Relaxed structures: InAs0.3125P0.6875/In0.6875Al0.3125P on In0.6875Al0.3125P(001)

Each layer is strained to the substrate's lattice, and an alloy is one quasirandom cell.

Bulk InAs0.3125P0.6875, strained in its (001) plane (5 As, 16 In and 11 P atoms), relaxed in r2SCAN+rVV10:
32
Lattice="8.136 0 0 0 8.136 0 0 0 12.3165" pbc="T T T"
In 4.113 0 0.719
In 8.09 0.006 0.726
In 4.07 4.067 0.75
In 8.134 4.061 0.758
As 2.038 0.011 2.274
P 6.096 0.011 2.272
P 2.04 4.055 2.271
P 6.096 4.057 2.273
In 6.063 2.029 3.802
In 2.034 6.059 3.809
In 6.1 6.107 3.759
In 2.076 2.075 3.852
P 4.086 2.028 5.388
As 8.121 2.028 5.387
As 4.084 6.108 5.389
As 8.119 6.109 5.388
In 4.116 4.028 6.933
In 0 0.001 7.01
In 4.069 0.04 6.968
In 8.088 4.068 6.975
P 2.045 0.006 8.506
P 6.092 0.005 8.505
As 2.045 4.064 8.502
P 6.09 4.063 8.507
In 6.101 2.039 10.019
In 6.095 6.097 10.011
In 2.034 1.996 10.066
In 2.04 6.141 10.059
P 4.083 2.039 11.547
P 8.12 2.039 11.546
P 4.083 6.097 11.548
P 8.12 6.097 11.547

A superlattice of the two layers (6 Al, 9 As, 42 In and 39 P atoms), relaxed in r2SCAN:
96
Lattice="8.136 0 0 0 8.136 0 0 0 35.698" pbc="T T T"
In 4.095 0.004 0.775
In 8.107 0.016 0.781
In 0.004 4.048 0.781
In 4.064 4.06 0.809
As 2.037 0.015 2.334
P 6.096 0.014 2.299
P 2.031 4.047 2.31
P 6.106 4.052 2.3
In 6.066 2.027 3.826
In 2.031 6.051 3.84
In 6.104 6.108 3.775
In 2.075 2.079 3.894
P 4.092 2.027 5.409
As 8.117 2.025 5.41
As 4.089 6.107 5.4
As 8.114 6.11 5.405
In 4.118 4.03 6.938
In 4.071 0.037 6.977
In 8.085 4.068 6.98
In 0 8.135 7.021
P 2.045 0.005 8.507
P 6.094 0.004 8.508
As 2.043 4.064 8.493
P 6.09 4.063 8.501
In 6.105 2.042 10.005
In 2.035 6.136 10.047
In 6.099 6.092 9.999
In 2.03 2 10.053
P 4.084 2.041 11.516
P 8.119 2.049 11.531
P 4.084 6.09 11.517
P 8.118 6.084 11.534
In 8.082 0.004 13.001
In 4.07 4.065 13.031
In 4.117 8.133 12.984
In 8.134 4.06 13.077
As 2.041 0.004 14.515
P 6.09 0.007 14.539
P 2.06 4.054 14.564
P 6.076 4.056 14.57
In 6.075 6.116 16.036
In 2.1 2.045 16.103
In 6.039 2.013 16.073
In 2.061 6.079 16.069
As 8.131 2.027 17.593
As 8.127 6.107 17.607
P 4.076 1.929 17.682
As 4.077 6.208 17.695
Al 4.066 0.052 19.134
In 4.074 4.024 19.108
In 0.006 0.007 19.203
In 8.132 4.061 19.168
P 2.166 0.018 20.569
P 5.973 0.027 20.554
P 6.085 4.049 20.615
P 2.052 4.059 20.615
In 6.052 6.11 22.046
In 2.077 2.038 22.116
In 6.06 2.033 22.117
In 2.089 6.106 22.083
P 8.12 6.117 23.487
P -0.001 2.027 23.556
P 4.093 6.001 23.631
P 4.069 2.139 23.684
Al 4.087 4.092 25.034
In 8.111 4.098 25.021
In 4.091 8.118 25.025
In 8.109 8.114 25.018
P 2.142 4.176 26.391
P 5.988 4.073 26.484
P 2.031 8.033 26.46
P 6.101 0.001 26.554
In 2.073 2.045 27.788
Al 6.066 2.04 27.794
Al 2.069 6.099 27.786
Al 6.068 6.101 27.791
P 0.001 6.08 28.994
P 8.035 2.056 29.087
P 4.069 6.199 29.123
P 4.173 1.939 29.219
In 8.116 8.111 30.522
In 4.084 4.094 30.568
In 8.12 4.094 30.56
Al 4.088 8.113 30.562
P 2.126 8.128 31.912
P 2.03 4.072 32.028
P 6.009 8.107 31.957
P 6.106 4.09 32.059
In 2.051 2.002 33.47
In 6.085 2.01 33.472
In 2.046 6.129 33.487
In 6.092 6.121 33.528
P 4.069 2.037 34.987
P 8.135 2.02 34.952
P 0.01 6.111 34.996
P 4.06 6.095 35.011
